Relaxed structures from a DFT study of the coincidence interface of Rh(111) with Ti-terminated TiN(111)

They can include metastable forms and reference structures, such as a clean host or a free molecule. Learned potentials proposed many of the starting structures, and made any amorphous part.

A slab (N39Rh64Ti52), relaxed in r2SCAN with the first 26 atoms held:
155
Lattice="10.7495 0 0 -5.3747 9.3093 0 0 0 29.1316" pbc="T T F"
N 9.062 0.532 21.91
N 1.206 1.248 21.91
N 4.101 1.964 21.91
N 6.995 2.68 21.91
N -0.861 3.396 21.91
N 2.033 4.113 21.91
N 4.927 4.829 21.91
N -2.928 5.545 21.91
N -0.034 6.261 21.91
N 2.86 6.977 21.91
N 5.754 7.693 21.91
N -2.101 8.409 21.91
N 0.793 9.125 21.91
Ti 10.716 0.055 23.132
Ti 2.86 0.771 23.132
Ti 5.754 1.487 23.132
Ti 8.648 2.203 23.132
Ti 0.793 2.919 23.132
Ti 3.687 3.635 23.132
Ti 6.581 4.351 23.132
Ti -1.274 5.067 23.132
Ti 1.62 5.783 23.132
Ti 4.514 6.5 23.132
Ti -3.341 7.216 23.132
Ti -0.447 7.932 23.132
Ti 2.447 8.648 23.132
Rh 1.777 0.712 7.119
Rh 4.463 0.716 7.127
Rh 7.154 0.721 7.126
Rh 9.84 0.717 7.122
Rh 0.432 3.043 7.106
Rh 3.12 3.043 7.115
Rh 5.804 3.049 7.128
Rh 8.491 3.049 7.116
Rh -0.915 5.375 7.109
Rh 1.779 5.377 7.108
Rh 4.465 5.377 7.121
Rh 7.145 5.377 7.122
Rh -2.258 7.7 7.123
Rh 0.436 7.702 7.116
Rh 3.125 7.705 7.123
Rh 5.808 7.7 7.122
Rh 0.433 4.6 9.244
Rh -0.918 2.279 9.258
Rh 1.767 2.253 9.254
Rh 4.456 2.261 9.268
Rh 7.144 2.283 9.269
Rh -2.267 4.616 9.258
Rh 3.118 4.591 9.259
Rh 5.795 4.605 9.279
Rh -3.603 6.929 9.285
Rh -0.902 6.927 9.262
Rh 1.797 6.928 9.257
Rh 4.471 6.928 9.284
Rh -4.944 9.246 9.282
Rh -2.255 9.237 9.276
Rh 0.443 9.252 9.269
Rh 3.132 9.262 9.276
Rh 0.398 1.494 11.431
Rh 3.12 1.461 11.432
Rh 5.805 1.493 11.439
Rh 8.468 1.528 11.439
Rh 1.765 3.781 11.398
Rh 4.448 3.783 11.442
Rh 7.124 3.833 11.438
Rh -0.94 3.857 11.402
Rh 3.139 6.125 11.435
Rh -2.237 6.178 11.441
Rh 0.479 6.162 11.405
Rh -0.873 8.481 11.442
Rh 1.8 8.496 11.435
Rh 5.81 6.143 11.467
Rh -3.595 8.48 11.465
Rh 4.455 8.481 11.465
Rh 0.348 3.059 13.597
Rh 1.825 5.286 13.614
Rh -0.848 5.45 13.625
Rh 1.677 0.711 13.721
Rh 4.481 0.679 13.733
Rh 9.781 0.726 13.726
Rh 7.163 0.762 13.734
Rh 3.045 2.958 13.674
Rh 5.761 3.037 13.733
Rh 8.462 3.153 13.68
Rh 4.497 5.325 13.732
Rh 7.193 5.451 13.73
Rh 3.17 7.628 13.725
Rh -2.236 7.744 13.733
Rh 0.542 7.684 13.685
Rh 5.803 7.696 13.776
Ti 2.887 0.784 15.838
Ti 8.653 2.134 15.846
Ti 3.745 3.681 15.845
Ti 6.585 4.334 15.837
Ti 1.583 5.852 15.849
Ti -0.505 7.958 15.844
Ti 2.424 8.657 15.837
Ti -0.01 0.037 15.863
Ti 5.759 1.488 15.859
Ti 0.865 2.903 15.852
Ti -1.323 5.013 15.854
Ti 4.516 6.527 15.865
Ti -3.363 7.207 15.865
N -0.416 1.727 17.009
N 2.488 2.454 17.03
N 8.223 3.834 17.036
N 0.377 4.587 16.981
N 3.253 5.336 17.008
N 6.155 6.011 17.029
N -1.701 6.71 17.013
N 1.179 7.483 17.037
N 4.096 8.191 17.03
N -3.732 8.884 17.029
N 4.517 0.297 17.053
N 7.405 1.006 17.054
N 5.345 3.158 17.051
Ti 9.071 0.537 18.229
Ti 1.226 1.245 18.228
Ti 4.104 1.966 18.225
Ti 6.992 2.678 18.227
Ti -0.852 3.384 18.21
Ti 2.038 4.128 18.209
Ti 4.921 4.836 18.231
Ti -2.941 5.531 18.231
Ti -0.048 6.257 18.211
Ti 2.854 6.996 18.228
Ti 5.756 7.695 18.243
Ti -2.099 8.401 18.231
Ti 0.792 9.128 18.226
N -0.028 0.058 19.483
N 2.864 0.769 19.486
N 5.754 1.487 19.491
N 8.653 2.204 19.484
N 0.797 2.921 19.474
N 3.684 3.64 19.482
N 6.577 4.35 19.487
N -1.274 5.063 19.476
N 1.616 5.786 19.475
N 4.51 6.503 19.483
N -3.341 7.211 19.484
N -0.448 7.927 19.484
N 2.447 8.652 19.487
Ti 4.513 0.294 20.748
Ti 7.409 1.008 20.748
Ti -0.445 1.726 20.746
Ti 2.448 2.446 20.743
Ti 5.342 3.159 20.748
Ti 8.238 3.871 20.744
Ti 0.38 4.59 20.741
Ti 3.272 5.308 20.745
Ti 6.168 6.022 20.747
Ti -1.688 6.736 20.746
Ti 1.203 7.453 20.744
Ti 4.1 8.17 20.747
Ti -3.754 8.888 20.747

A slab (N39Rh64Ti52), relaxed in r2SCAN with the first 26 atoms held:
155
Lattice="10.7495 0 0 -5.3747 9.3093 0 0 0 29.1316" pbc="T T F"
N 9.062 0.532 21.91
N 1.206 1.248 21.91
N 4.101 1.964 21.91
N 6.995 2.68 21.91
N -0.861 3.396 21.91
N 2.033 4.113 21.91
N 4.927 4.829 21.91
N -2.928 5.545 21.91
N -0.034 6.261 21.91
N 2.86 6.977 21.91
N 5.754 7.693 21.91
N -2.101 8.409 21.91
N 0.793 9.125 21.91
Ti 10.716 0.055 23.132
Ti 2.86 0.771 23.132
Ti 5.754 1.487 23.132
Ti 8.648 2.203 23.132
Ti 0.793 2.919 23.132
Ti 3.687 3.635 23.132
Ti 6.581 4.351 23.132
Ti -1.274 5.067 23.132
Ti 1.62 5.783 23.132
Ti 4.514 6.5 23.132
Ti -3.341 7.216 23.132
Ti -0.447 7.932 23.132
Ti 2.447 8.648 23.132
Rh 1.726 0.65 7.119
Rh 4.414 0.653 7.125
Rh 7.104 0.659 7.125
Rh 9.79 0.653 7.12
Rh 0.383 2.98 7.106
Rh 3.069 2.981 7.116
Rh 5.754 2.986 7.125
Rh 8.442 2.985 7.114
Rh -0.964 5.313 7.106
Rh 1.729 5.314 7.107
Rh 4.414 5.315 7.122
Rh 7.094 5.314 7.118
Rh -2.308 7.638 7.12
Rh 0.386 7.64 7.115
Rh 3.076 7.642 7.12
Rh 5.756 7.638 7.121
Rh 0.384 4.535 9.242
Rh -0.968 2.213 9.257
Rh 1.718 2.189 9.255
Rh 4.407 2.199 9.267
Rh 7.096 2.22 9.266
Rh 3.067 4.527 9.261
Rh 5.744 4.543 9.276
Rh -2.316 4.552 9.253
Rh -3.653 6.867 9.281
Rh -0.95 6.864 9.257
Rh 1.747 6.864 9.257
Rh 4.419 6.864 9.284
Rh -4.994 9.182 9.281
Rh -2.303 9.175 9.274
Rh 0.396 9.19 9.267
Rh 3.081 9.198 9.277
Rh 0.351 1.427 11.432
Rh 3.074 1.401 11.432
Rh 5.756 1.434 11.438
Rh 8.418 1.465 11.44
Rh 1.714 3.714 11.403
Rh 4.398 3.724 11.442
Rh -0.989 3.79 11.397
Rh 7.073 3.775 11.432
Rh -2.286 6.116 11.431
Rh 0.429 6.095 11.402
Rh 3.087 6.058 11.44
Rh -0.92 8.42 11.438
Rh 1.749 8.432 11.436
Rh 5.76 6.082 11.464
Rh -3.64 8.419 11.463
Rh 4.405 8.416 11.465
Rh 0.288 2.985 13.605
Rh 1.767 5.217 13.627
Rh -0.902 5.376 13.601
Rh 1.637 0.647 13.722
Rh 4.442 0.622 13.734
Rh 7.114 0.703 13.732
Rh 9.728 0.655 13.729
Rh 3.001 2.896 13.682
Rh 5.714 2.988 13.732
Rh 8.408 3.093 13.672
Rh 4.445 5.274 13.734
Rh 7.145 5.399 13.721
Rh 0.491 7.615 13.682
Rh 3.116 7.565 13.73
Rh -2.272 7.681 13.726
Rh 5.754 7.643 13.774
Ti 2.882 0.784 15.836
Ti 8.658 2.129 15.845
Ti 0.871 2.916 15.849
Ti 3.739 3.674 15.842
Ti 6.58 4.323 15.836
Ti -0.508 7.961 15.846
Ti 2.429 8.652 15.836
Ti -0.011 0.038 15.863
Ti 5.754 1.482 15.858
Ti -1.326 5.016 15.852
Ti 1.593 5.853 15.851
Ti 4.516 6.522 15.865
Ti -3.369 7.205 15.863
N -0.412 1.728 17.007
N 2.485 2.451 17.035
N 8.224 3.832 17.03
N 0.377 4.592 16.98
N 3.255 5.332 17.012
N 6.154 6.005 17.028
N -1.702 6.711 17.01
N 1.178 7.484 17.037
N 4.098 8.187 17.028
N -3.734 8.881 17.03
N 4.513 0.297 17.054
N 7.406 1.005 17.051
N 5.342 3.154 17.051
Ti 9.071 0.535 18.229
Ti 1.225 1.245 18.228
Ti 4.103 1.964 18.225
Ti 6.993 2.676 18.225
Ti -0.851 3.384 18.208
Ti 2.037 4.128 18.21
Ti 4.919 4.831 18.23
Ti -2.941 5.53 18.228
Ti -0.049 6.258 18.21
Ti 2.854 6.995 18.23
Ti 5.755 7.691 18.243
Ti -2.101 8.399 18.229
Ti 0.792 9.129 18.226
N -0.029 0.057 19.482
N 2.863 0.768 19.487
N 5.754 1.487 19.491
N 8.654 2.203 19.482
N 0.797 2.921 19.474
N 3.683 3.639 19.483
N 6.578 4.349 19.486
N -1.274 5.062 19.474
N 1.616 5.786 19.475
N 4.51 6.502 19.483
N -3.342 7.209 19.483
N -0.449 7.927 19.484
N 2.447 8.652 19.487
Ti 4.512 0.293 20.747
Ti 7.409 1.008 20.747
Ti -0.445 1.726 20.745
Ti 2.448 2.446 20.744
Ti 5.342 3.159 20.747
Ti 8.238 3.871 20.743
Ti 0.379 4.59 20.741
Ti 3.272 5.307 20.746
Ti 6.168 6.021 20.747
Ti -1.689 6.736 20.746
Ti 1.203 7.453 20.744
Ti 4.1 8.17 20.747
Ti -3.754 8.887 20.747

A periodic cell (N39Rh96Ti52), relaxed in r2SCAN with the first 42 atoms held:
187
Lattice="10.7495 0 0 -5.3747 9.3093 0 5.3747 -3.1031 22.6404" pbc="T T T"
Rh 4.056 2.311 1.048
Rh 6.71 2.368 1.048
Rh 5.334 4.638 1.048
Rh 8.087 -0.074 1.084
Rh 5.472 0.004 1.097
Rh 10.741 0.003 1.056
Rh 2.733 0.056 1.08
Rh 1.253 2.34 1.084
Rh 9.325 2.35 1.08
Rh 2.628 4.565 1.097
Rh 8 4.748 1.097
Rh 4.042 6.912 1.08
Rh 6.761 7.051 1.084
Rh -0.095 4.683 1.211
Rh 1.357 6.896 1.211
Rh -1.286 7.047 1.211
N 8.235 -2.384 20.398
N 11.131 -1.674 20.423
N 14.062 -0.974 20.398
N 6.212 -0.245 20.408
N 9.095 0.504 20.423
N 11.998 1.178 20.423
N 9.927 3.366 20.398
N 2.042 4.049 20.408
N 7.846 5.513 20.408
N -0.008 6.209 20.376
N 4.156 1.885 20.454
N 7.029 2.668 20.454
N 4.915 4.764 20.454
Ti 9.869 -2.858 21.596
Ti 12.8 -2.108 21.603
Ti 4.987 -1.453 21.591
Ti 7.884 -0.725 21.603
Ti 10.741 0.003 21.577
Ti 13.655 0.678 21.596
Ti 5.868 1.4 21.598
Ti 8.7 2.188 21.596
Ti 11.54 2.841 21.603
Ti 3.639 3.525 21.598
Ti 6.594 4.393 21.598
Ti 9.504 5.056 21.591
Ti 1.609 5.714 21.591
Rh 8.06 1.535 3.343
Rh 2.66 1.558 3.343
Rh 5.386 1.554 3.339
Rh 4.013 3.865 3.339
Rh 6.701 3.899 3.339
Rh 5.38 6.224 3.343
Rh -0.033 1.542 3.355
Rh -1.393 3.877 3.378
Rh 1.295 3.858 3.371
Rh -0.008 6.209 3.413
Rh 2.704 6.175 3.378
Rh -2.695 6.256 3.371
Rh 1.377 8.512 3.371
Rh 4.046 8.521 3.355
Rh -4.037 8.563 3.355
Rh -1.335 8.574 3.378
Rh 1.332 0.786 5.546
Rh 4.027 0.793 5.546
Rh 6.714 0.777 5.544
Rh 9.394 0.771 5.546
Rh 2.676 3.103 5.544
Rh 5.367 3.106 5.538
Rh 8.039 3.102 5.546
Rh 4.034 5.422 5.546
Rh 6.709 5.437 5.544
Rh 5.375 7.76 5.546
Rh -0.025 3.099 5.551
Rh -1.363 5.436 5.557
Rh 1.338 5.422 5.557
Rh 2.694 7.749 5.551
Rh -2.693 7.779 5.551
Rh 0 7.768 5.557
Rh 2.682 0.005 7.738
Rh 5.384 0.01 7.73
Rh 8.069 0.006 7.736
Rh 10.741 0.003 7.744
Rh 1.332 2.315 7.736
Rh 4.027 2.323 7.736
Rh 6.715 2.337 7.736
Rh 9.394 2.331 7.738
Rh -0.017 4.649 7.724
Rh 2.677 4.639 7.73
Rh 5.358 4.657 7.736
Rh 8.04 4.668 7.73
Rh -1.354 6.996 7.724
Rh 1.347 6.981 7.724
Rh 4.024 6.981 7.738
Rh 6.7 6.995 7.736
Rh 6.752 -0.768 9.904
Rh 9.407 -0.79 9.943
Rh 12.095 -0.756 9.943
Rh 4.064 -0.749 9.911
Rh 2.699 1.55 9.939
Rh 5.391 1.566 9.926
Rh 8.048 1.573 9.939
Rh 10.722 1.555 9.943
Rh 1.319 3.843 9.904
Rh 4.021 3.854 9.926
Rh 6.688 3.897 9.926
Rh 9.357 3.905 9.911
Rh -0.008 6.209 9.869
Rh 2.679 6.161 9.911
Rh 5.353 6.194 9.939
Rh 8.029 6.242 9.904
Rh 5.453 -1.575 12.07
Rh 1.27 5.371 12.07
Rh 9.377 5.521 12.07
Rh 8.108 -1.64 12.184
Rh 10.774 -1.53 12.234
Rh 13.48 -1.457 12.184
Rh 9.398 0.74 12.234
Rh 4.106 0.768 12.198
Rh 6.783 0.759 12.201
Rh 12.052 0.797 12.234
Rh 2.626 3.053 12.201
Rh 5.367 3.106 12.226
Rh 10.636 3.104 12.184
Rh 8.022 3.183 12.198
Rh 3.973 5.366 12.198
Rh 6.691 5.506 12.201
Ti 4.866 -1.394 14.324
Ti 7.828 -0.673 14.326
Ti 10.741 0.003 14.345
Ti 2.849 0.73 14.32
Ti 5.747 1.458 14.331
Ti 8.683 2.114 14.32
Ti 0.864 2.864 14.326
Ti 3.75 3.6 14.331
Ti 6.604 4.259 14.331
Ti 9.514 4.922 14.324
Ti 1.72 5.789 14.324
Ti 4.568 6.474 14.32
Ti 7.409 7.126 14.326
N 6.577 -1.88 15.469
N 9.484 -1.173 15.499
N 12.388 -0.498 15.499
N 4.521 0.25 15.515
N 7.421 0.979 15.524
N 10.352 1.679 15.499
N 2.498 2.389 15.524
N 5.367 3.106 15.546
N 8.262 3.801 15.515
N 0.444 4.55 15.469
N 3.316 5.265 15.515
N 6.181 5.948 15.524
N 9.079 6.647 15.469
Ti 11.143 -1.675 16.723
Ti 3.29 -0.962 16.707
Ti 6.187 -0.228 16.704
Ti 9.088 0.494 16.723
Ti 11.993 1.189 16.723
Ti 4.133 1.906 16.718
Ti 7.022 2.637 16.718
Ti 9.928 3.341 16.707
Ti 2.069 4.063 16.704
Ti 4.944 4.774 16.718
Ti 7.844 5.483 16.704
Ti -0.008 6.209 16.675
Ti 2.882 6.938 16.707
N 4.951 -1.433 17.945
N 9.505 5.015 17.945
N 1.644 5.735 17.945
N 12.802 -2.155 17.956
N 7.842 -0.703 17.956
N 10.741 0.003 17.961
N 2.891 0.708 17.966
N 5.783 1.438 17.977
N 8.681 2.161 17.966
N 11.58 2.866 17.956
N 3.714 3.579 17.977
N 6.603 4.3 17.977
N 4.528 6.449 17.966
Ti 14.461 -2.632 19.204
Ti 6.6 -1.901 19.204
Ti 9.489 -1.183 19.199
Ti 12.395 -0.489 19.199
Ti 4.547 0.234 19.218
Ti 7.444 0.967 19.216
Ti 10.34 1.68 19.199
Ti 2.476 2.376 19.216
Ti 5.367 3.106 19.247
Ti 8.264 3.832 19.218
Ti 11.164 4.541 19.204
Ti 3.289 5.252 19.218
Ti 6.18 5.974 19.216

A periodic cell (N39Rh95Ti52), relaxed in r2SCAN with the first 42 atoms held:
186
Lattice="10.7495 0 0 -5.3747 9.3093 0 5.3747 -3.1031 22.6404" pbc="T T T"
Rh 4.057 2.313 1.048
Rh 6.711 2.37 1.048
Rh 5.334 4.64 1.048
Rh 8.087 -0.073 1.084
Rh 5.473 0.006 1.097
Rh 10.742 0.004 1.056
Rh 2.733 0.058 1.08
Rh 1.253 2.342 1.084
Rh 9.325 2.352 1.08
Rh 2.628 4.567 1.097
Rh 8.001 4.75 1.097
Rh 4.043 6.913 1.08
Rh 6.761 7.053 1.084
Rh -0.094 4.685 1.211
Rh 1.357 6.898 1.211
Rh -1.285 7.049 1.211
N 8.236 -2.382 20.398
N 11.131 -1.672 20.423
N 14.062 -0.972 20.398
N 6.213 -0.243 20.408
N 9.096 0.505 20.423
N 11.999 1.18 20.423
N 9.928 3.368 20.398
N 2.043 4.051 20.408
N 7.847 5.515 20.408
N -0.007 6.211 20.376
N 4.157 1.887 20.454
N 7.029 2.67 20.454
N 4.915 4.766 20.454
Ti 9.87 -2.857 21.596
Ti 12.8 -2.107 21.603
Ti 4.987 -1.451 21.591
Ti 7.885 -0.723 21.603
Ti 10.742 0.004 21.577
Ti 13.656 0.68 21.596
Ti 5.868 1.402 21.598
Ti 8.7 2.19 21.596
Ti 11.541 2.843 21.603
Ti 3.639 3.527 21.598
Ti 6.594 4.395 21.598
Ti 9.505 5.058 21.591
Ti 1.61 5.716 21.591
Rh 5.408 1.572 3.342
Rh 8.082 1.553 3.349
Rh 4.034 3.884 3.343
Rh 6.722 3.916 3.344
Rh -0.009 1.561 3.366
Rh 2.681 1.576 3.35
Rh -1.371 3.894 3.386
Rh 1.316 3.878 3.376
Rh 0.013 6.226 3.417
Rh 2.724 6.196 3.382
Rh 5.402 6.244 3.352
Rh -2.674 6.274 3.38
Rh 1.398 8.531 3.374
Rh 4.069 8.541 3.366
Rh -4.014 8.583 3.368
Rh -1.314 8.591 3.384
Rh 5.4 3.135 5.545
Rh 1.37 0.821 5.568
Rh 4.062 0.822 5.553
Rh 6.748 0.806 5.55
Rh 9.43 0.802 5.555
Rh 0.01 3.132 5.562
Rh 2.711 3.135 5.551
Rh 8.073 3.131 5.555
Rh -1.328 5.465 5.568
Rh 1.372 5.452 5.568
Rh 4.067 5.451 5.552
Rh 6.745 5.465 5.554
Rh -2.653 7.804 5.573
Rh 0.036 7.797 5.565
Rh 2.727 7.778 5.558
Rh 5.409 7.787 5.569
Rh 5.428 0.045 7.743
Rh 8.118 0.046 7.743
Rh 4.067 2.362 7.748
Rh 6.758 2.375 7.743
Rh 0.037 4.696 7.745
Rh 2.72 4.684 7.748
Rh 5.402 4.695 7.749
Rh 8.089 4.708 7.746
Rh -1.297 7.029 7.749
Rh 1.395 7.02 7.737
Rh 2.73 0.044 7.754
Rh 10.794 0.047 7.754
Rh 1.379 2.372 7.763
Rh 9.444 2.377 7.75
Rh 4.068 7.016 7.753
Rh 6.75 7.032 7.755
Rh 4.127 -0.71 9.934
Rh 6.815 -0.722 9.916
Rh 9.472 -0.735 9.943
Rh 5.445 1.61 9.934
Rh 8.108 1.628 9.94
Rh 4.064 3.903 9.943
Rh 6.747 3.937 9.934
Rh 9.428 3.969 9.933
Rh 2.726 6.211 9.948
Rh 0.079 6.254 9.922
Rh 8.1 6.283 9.929
Rh 12.155 -0.711 9.953
Rh 2.748 1.599 9.952
Rh 10.78 1.618 9.957
Rh 1.371 3.939 9.975
Rh 5.412 6.236 9.953
Rh 8.193 -1.584 12.148
Rh 5.584 -1.535 12.097
Rh -1.237 5.595 12.107
Rh 10.845 -1.489 12.234
Rh 2.804 -1.412 12.205
Rh 4.162 0.818 12.214
Rh 6.86 0.831 12.206
Rh 9.478 0.812 12.237
Rh 12.117 0.855 12.239
Rh 2.669 3.137 12.188
Rh 5.423 3.152 12.231
Rh 10.733 3.21 12.184
Rh 8.103 3.259 12.207
Rh 4.02 5.419 12.174
Rh 6.776 5.554 12.216
Ti 1.659 5.753 14.128
Ti 4.85 -1.436 14.318
Ti 7.78 -0.696 14.307
Ti 10.726 -0.01 14.347
Ti 2.842 0.709 14.326
Ti 5.73 1.445 14.335
Ti 8.651 2.098 14.318
Ti 0.848 2.831 14.334
Ti 3.729 3.605 14.319
Ti 6.588 4.255 14.333
Ti 9.476 4.9 14.324
Ti 4.536 6.473 14.309
Ti 7.393 7.126 14.331
N 6.564 -1.928 15.431
N 0.418 4.528 15.432
N 9.456 -1.182 15.485
N 12.375 -0.505 15.503
N 4.511 0.23 15.512
N 7.403 0.96 15.524
N 10.328 1.664 15.503
N 2.489 2.379 15.516
N 5.348 3.097 15.543
N 8.236 3.784 15.528
N 3.265 5.269 15.457
N 6.158 5.944 15.517
N 9.058 6.628 15.476
Ti -0.012 6.184 16.649
Ti 11.128 -1.683 16.721
Ti 3.281 -0.972 16.711
Ti 6.173 -0.247 16.696
Ti 9.07 0.48 16.717
Ti 11.981 1.178 16.725
Ti 4.12 1.899 16.717
Ti 7.003 2.623 16.718
Ti 9.909 3.325 16.704
Ti 2.049 4.066 16.673
Ti 4.926 4.769 16.708
Ti 7.823 5.474 16.709
Ti 2.851 6.917 16.667
N 4.945 -1.445 17.939
N 7.832 -0.717 17.947
N 11.573 2.865 17.949
N 9.497 5.009 17.941
N 1.634 5.728 17.926
N 12.791 -2.161 17.956
N 10.73 -0.003 17.96
N 2.884 0.703 17.966
N 5.773 1.425 17.972
N 8.671 2.153 17.965
N 3.7 3.578 17.966
N 6.586 4.295 17.972
N 4.511 6.443 17.954
Ti 6.596 -1.904 19.196
Ti 9.483 -1.187 19.194
Ti 12.39 -0.491 19.197
Ti 4.544 0.232 19.217
Ti 7.44 0.964 19.213
Ti 10.336 1.676 19.198
Ti 2.472 2.377 19.211
Ti 5.362 3.105 19.243
Ti 8.26 3.83 19.216
Ti 11.16 4.538 19.198
Ti 3.284 5.251 19.208
Ti 6.173 5.973 19.215
Ti 9.084 6.675 19.202

A periodic cell (N39Rh95Ti52), relaxed in r2SCAN with the first 42 atoms held:
186
Lattice="10.7495 0 0 -5.3747 9.3093 0 5.3747 -3.1031 22.6404" pbc="T T T"
Rh 4.057 2.311 1.048
Rh 6.711 2.368 1.048
Rh 5.335 4.638 1.048
Rh 8.088 -0.075 1.084
Rh 5.473 0.004 1.097
Rh 10.743 0.002 1.056
Rh 2.734 0.056 1.08
Rh 1.254 2.34 1.084
Rh 9.326 2.349 1.08
Rh 2.629 4.565 1.097
Rh 8.001 4.748 1.097
Rh 4.044 6.911 1.08
Rh 6.762 7.051 1.084
Rh -0.094 4.683 1.211
Rh 1.358 6.896 1.211
Rh -1.285 7.047 1.211
N 8.237 -2.385 20.398
N 11.132 -1.674 20.423
N 14.063 -0.974 20.398
N 6.213 -0.245 20.408
N 9.096 0.503 20.423
N 12 1.178 20.423
N 9.928 3.366 20.398
N 2.043 4.049 20.408
N 7.847 5.513 20.408
N -0.007 6.209 20.376
N 4.158 1.885 20.454
N 7.03 2.668 20.454
N 4.916 4.764 20.454
Ti 9.871 -2.859 21.596
Ti 12.801 -2.109 21.603
Ti 4.988 -1.453 21.591
Ti 7.885 -0.725 21.603
Ti 10.743 0.002 21.577
Ti 13.656 0.678 21.596
Ti 5.869 1.399 21.598
Ti 8.701 2.188 21.596
Ti 11.542 2.841 21.603
Ti 3.64 3.525 21.598
Ti 6.595 4.392 21.598
Ti 9.506 5.055 21.591
Ti 1.61 5.714 21.591
Rh 8.06 1.535 3.344
Rh 2.662 1.559 3.344
Rh 5.387 1.553 3.341
Rh 4.014 3.865 3.341
Rh 6.703 3.898 3.341
Rh 5.382 6.222 3.344
Rh -0.031 1.549 3.369
Rh -1.392 3.878 3.38
Rh 1.297 3.86 3.374
Rh -0.007 6.209 3.421
Rh 2.705 6.174 3.38
Rh -2.692 6.253 3.374
Rh 1.375 8.512 3.374
Rh 4.04 8.517 3.369
Rh -4.03 8.559 3.369
Rh -1.333 8.574 3.38
Rh 1.332 0.787 5.548
Rh 6.714 0.774 5.55
Rh 9.393 0.77 5.548
Rh 2.676 3.106 5.55
Rh 5.368 3.105 5.541
Rh 6.714 5.436 5.55
Rh 5.378 7.759 5.548
Rh 4.028 0.791 5.551
Rh -0.025 3.105 5.563
Rh 8.042 3.102 5.551
Rh -1.355 5.438 5.57
Rh 1.334 5.426 5.57
Rh 4.034 5.423 5.551
Rh 2.69 7.745 5.563
Rh -2.686 7.776 5.563
Rh 0 7.762 5.57
Rh 2.684 -0.001 7.739
Rh 5.383 -0.004 7.738
Rh 8.067 0.002 7.74
Rh 10.743 0.002 7.743
Rh 1.33 2.32 7.74
Rh 4.029 2.323 7.741
Rh 6.715 2.337 7.741
Rh 9.4 2.334 7.739
Rh 2.668 4.646 7.738
Rh 5.36 4.656 7.741
Rh 8.053 4.673 7.738
Rh 4.02 6.983 7.739
Rh 6.706 6.995 7.74
Rh -0.011 4.674 7.774
Rh -1.334 6.979 7.774
Rh 1.324 6.973 7.774
Rh 4.061 -0.751 9.899
Rh 6.748 -0.757 9.905
Rh 9.407 -0.791 9.94
Rh 12.098 -0.758 9.94
Rh 2.703 1.545 9.942
Rh 5.395 1.565 9.936
Rh 8.052 1.578 9.942
Rh 10.723 1.556 9.94
Rh 1.333 3.842 9.905
Rh 4.02 3.852 9.936
Rh 6.689 3.9 9.936
Rh 9.361 3.901 9.899
Rh 2.682 6.166 9.899
Rh 5.349 6.194 9.942
Rh 8.023 6.232 9.905
Rh 5.424 -1.637 11.964
Rh 1.233 5.428 11.964
Rh 9.447 5.525 11.964
Rh 8.083 -1.638 12.174
Rh 10.771 -1.532 12.229
Rh 13.493 -1.481 12.174
Rh 9.4 0.745 12.229
Rh 4.105 0.764 12.204
Rh 6.778 0.757 12.219
Rh 12.057 0.794 12.229
Rh 2.629 3.059 12.219
Rh 5.368 3.105 12.224
Rh 10.652 3.126 12.174
Rh 8.027 3.182 12.204
Rh 3.972 5.37 12.204
Rh 6.697 5.501 12.219
Ti 4.879 -1.371 14.272
Ti 7.838 -0.676 14.324
Ti 10.743 0.002 14.341
Ti 2.85 0.733 14.317
Ti 5.751 1.46 14.333
Ti 8.682 2.112 14.317
Ti 0.858 2.857 14.324
Ti 3.751 3.597 14.333
Ti 6.602 4.26 14.333
Ti 9.489 4.92 14.272
Ti 1.736 5.767 14.272
Ti 4.572 6.472 14.317
Ti 7.407 7.135 14.324
N 6.584 -1.891 15.436
N 0.433 4.551 15.436
N 9.087 6.657 15.436
N 9.488 -1.175 15.498
N 12.389 -0.496 15.498
N 4.526 0.249 15.507
N 7.424 0.978 15.524
N 10.35 1.678 15.498
N 2.497 2.389 15.524
N 8.263 3.805 15.507
N 3.315 5.263 15.507
N 6.182 5.95 15.524
N 5.368 3.105 15.552
Ti -0.007 6.209 16.637
Ti 11.144 -1.675 16.723
Ti 3.297 -0.964 16.694
Ti 6.188 -0.235 16.697
Ti 9.089 0.493 16.723
Ti 11.994 1.189 16.723
Ti 4.134 1.904 16.718
Ti 7.025 2.638 16.718
Ti 9.928 3.347 16.694
Ti 2.065 4.065 16.697
Ti 4.945 4.774 16.718
Ti 7.851 5.486 16.697
Ti 2.879 6.934 16.694
N 4.954 -1.436 17.934
N 9.508 5.018 17.934
N 1.642 5.735 17.934
N 12.806 -2.155 17.951
N 7.843 -0.706 17.951
N 10.743 0.002 17.96
N 2.893 0.706 17.963
N 5.785 1.435 17.973
N 8.684 2.162 17.963
N 11.579 2.868 17.951
N 3.712 3.58 17.973
N 6.606 4.302 17.973
N 4.527 6.449 17.963
Ti 6.6 -1.903 19.198
Ti 9.49 -1.185 19.197
Ti 12.397 -0.489 19.197
Ti 4.548 0.233 19.215
Ti 7.444 0.966 19.214
Ti 10.341 1.681 19.197
Ti 2.477 2.378 19.214
Ti 5.368 3.105 19.245
Ti 8.265 3.831 19.215
Ti 0.415 4.542 19.198
Ti 3.291 5.252 19.215
Ti 6.183 5.973 19.214
Ti 9.089 6.676 19.198
